Relaxed surfaces of ZnGaPt2 (P4/mmm)

Miller indices refer to the conventional cell with roughly a = 4.1 Å, c = 3.5 Å. A slab's termination, or an adsorbate's site, needn't be the most stable one. Unless it was free, the lattice is the bulk crystal's, which may come from another functional.

A (111) slab with H added as an adsorbate (Ga12HPt24Zn12), relaxed in RPBE with the first 24 atoms held:
49
Lattice="7.9457 4.896 0 -0.5523 9.7919 0 0 0 21.014" pbc="T T F"
Ga 3.694 2.276 5.731
Zn 2.17 4.715 5.712
Zn 7.652 4.715 5.712
Ga 0.677 7.172 5.731
Ga 6.158 7.172 5.731
Zn 4.635 9.611 5.712
Pt 0.936 2.262 5.946
Pt 4.906 4.715 5.946
Pt 3.401 7.158 5.946
Pt 1.889 9.611 5.946
Pt 7.37 9.611 5.946
Pt 5.865 12.054 5.946
Ga 1.452 0.894 8.087
Zn -0.087 3.324 8.116
Zn 5.395 3.324 8.116
Ga 3.916 5.79 8.087
Zn 2.378 8.22 8.116
Ga 6.381 10.686 8.087
Pt 2.664 3.343 8.177
Pt 1.167 5.772 8.177
Pt 6.649 5.772 8.177
Pt -0.353 8.239 8.177
Pt 5.129 8.239 8.177
Pt 3.632 10.668 8.177
Pt 4.334 4.363 10.343
Pt 2.808 6.784 10.348
Pt 1.276 9.246 10.332
Pt 6.749 9.24 10.331
Pt 0.289 1.857 10.368
Zn 3.073 1.906 10.392
Ga 1.555 4.336 10.416
Ga 7.014 4.333 10.429
Zn 0.068 6.795 10.379
Zn 5.541 6.775 10.427
Ga 4.012 9.22 10.43
Pt 5.254 11.667 10.359
Pt 6.995 12.742 12.545
Pt 1.982 2.931 12.562
Pt 0.531 5.408 12.55
Pt 4.514 7.852 12.588
Pt 2.993 10.284 12.565
Pt 5.844 5.268 12.7
Ga 7.212 7.89 12.723
Ga 4.673 2.904 12.792
Zn 3.195 5.382 12.849
Ga 1.751 7.84 12.783
Zn 0.25 10.284 12.751
Zn 5.715 10.307 12.811
H 6.229 5.437 14.232

A (111) slab with H added as an adsorbate (Ga12HPt24Zn12), relaxed in RPBE with the first 24 atoms held:
49
Lattice="7.9457 4.896 0 -0.5523 9.7919 0 0 0 21.014" pbc="T T F"
Ga 3.694 2.276 5.731
Zn 2.17 4.715 5.712
Zn 7.652 4.715 5.712
Ga 0.677 7.172 5.731
Ga 6.158 7.172 5.731
Zn 4.635 9.611 5.712
Pt 0.936 2.262 5.946
Pt 4.906 4.715 5.946
Pt 3.401 7.158 5.946
Pt 1.889 9.611 5.946
Pt 7.37 9.611 5.946
Pt 5.865 12.054 5.946
Ga 1.452 0.894 8.087
Zn -0.087 3.324 8.116
Zn 5.395 3.324 8.116
Ga 3.916 5.79 8.087
Zn 2.378 8.22 8.116
Ga 6.381 10.686 8.087
Pt 2.664 3.343 8.177
Pt 1.167 5.772 8.177
Pt 6.649 5.772 8.177
Pt -0.353 8.239 8.177
Pt 5.129 8.239 8.177
Pt 3.632 10.668 8.177
Pt 4.279 4.337 10.35
Pt 2.781 6.768 10.35
Pt 1.282 9.241 10.338
Pt 5.262 11.678 10.338
Pt 0.343 1.89 10.355
Zn 3.07 1.912 10.4
Ga 1.537 4.325 10.439
Zn 0.071 6.779 10.4
Zn 5.538 6.79 10.389
Ga 4.007 9.237 10.416
Pt 6.771 9.248 10.355
Ga 6.483 14.114 10.416
Pt 6.051 5.375 12.566
Pt 4.505 7.885 12.566
Pt 3.006 10.334 12.565
Pt 7.013 12.727 12.565
Pt 2.018 2.948 12.652
Pt 0.523 5.373 12.652
Zn 3.386 5.464 12.718
Ga 7.167 7.794 12.734
Ga 1.764 7.868 12.774
Zn 0.265 10.283 12.826
Zn 5.735 10.302 12.826
Ga 4.252 12.726 12.774
H 1.656 4.398 13.656

A (111) slab with S added as an adsorbate (Ga12Pt24SZn12), relaxed in RPBE with the first 24 atoms held:
49
Lattice="7.9457 4.896 0 -0.5523 9.7919 0 0 0 21.014" pbc="T T F"
Ga 3.694 2.276 5.731
Zn 2.17 4.715 5.712
Zn 7.652 4.715 5.712
Ga 0.677 7.172 5.731
Ga 6.158 7.172 5.731
Zn 4.635 9.611 5.712
Pt 0.936 2.262 5.946
Pt 4.906 4.715 5.946
Pt 3.401 7.158 5.946
Pt 1.889 9.611 5.946
Pt 7.37 9.611 5.946
Pt 5.865 12.054 5.946
Ga 1.452 0.894 8.087
Zn -0.087 3.324 8.116
Zn 5.395 3.324 8.116
Ga 3.916 5.79 8.087
Zn 2.378 8.22 8.116
Ga 6.381 10.686 8.087
Pt 2.664 3.343 8.177
Pt 1.167 5.772 8.177
Pt 6.649 5.772 8.177
Pt -0.353 8.239 8.177
Pt 5.129 8.239 8.177
Pt 3.632 10.668 8.177
Pt 0.318 1.85 10.345
Pt 1.306 9.246 10.314
Pt 6.724 9.244 10.345
Pt 5.277 11.697 10.314
Zn 3.045 1.922 10.406
Ga 1.532 4.322 10.44
Pt 4.243 4.321 10.409
Pt 2.751 6.743 10.409
Zn 0.069 6.752 10.406
Zn 5.504 6.769 10.38
Ga 3.991 9.263 10.409
Ga 6.499 14.087 10.409
Pt 6.079 5.348 12.546
Pt 4.493 7.921 12.546
Pt 1.782 2.828 12.627
Pt 0.31 5.216 12.627
Pt 3.021 10.406 12.577
Pt 7.084 12.708 12.577
Ga 7.08 7.74 12.707
Ga 1.809 7.946 12.7
Ga 4.341 12.731 12.7
Zn 3.51 5.54 12.92
Zn 0.239 10.211 12.878
Zn 5.659 10.31 12.878
S 1.91 4.554 14.274

A (111) slab with S added as an adsorbate (Ga12Pt24SZn12), relaxed in RPBE with the first 24 atoms held:
49
Lattice="7.9457 4.896 0 -0.5523 9.7919 0 0 0 21.014" pbc="T T F"
Ga 3.694 2.276 5.731
Zn 2.17 4.715 5.712
Zn 7.652 4.715 5.712
Ga 0.677 7.172 5.731
Ga 6.158 7.172 5.731
Zn 4.635 9.611 5.712
Pt 0.936 2.262 5.946
Pt 4.906 4.715 5.946
Pt 3.401 7.158 5.946
Pt 1.889 9.611 5.946
Pt 7.37 9.611 5.946
Pt 5.865 12.054 5.946
Ga 1.452 0.894 8.087
Zn -0.087 3.324 8.116
Zn 5.395 3.324 8.116
Ga 3.916 5.79 8.087
Zn 2.378 8.22 8.116
Ga 6.381 10.686 8.087
Pt 2.664 3.343 8.177
Pt 1.167 5.772 8.177
Pt 6.649 5.772 8.177
Pt -0.353 8.239 8.177
Pt 5.129 8.239 8.177
Pt 3.632 10.668 8.177
Pt 0.302 1.894 10.349
Pt 2.8 6.75 10.315
Pt 1.275 9.21 10.349
Pt 6.736 9.258 10.315
Zn 3.051 1.88 10.444
Ga 1.539 4.288 10.421
Pt 4.253 4.296 10.414
Ga 7.026 4.329 10.399
Zn 0.059 6.761 10.364
Zn 5.513 6.805 10.364
Ga 3.97 9.238 10.421
Pt 5.197 11.659 10.414
Pt 6.035 5.492 12.543
Pt 7.067 12.714 12.543
Pt 1.823 2.806 12.64
Pt 0.586 5.366 12.556
Pt 4.504 7.902 12.556
Pt 2.773 10.158 12.64
Zn 3.29 5.44 12.711
Zn 5.786 10.284 12.711
Zn 0.686 0.422 12.816
Ga 5.094 3.139 12.789
Ga 1.755 7.754 12.826
Ga 7.163 7.873 12.826
S 3.518 2.167 14.207
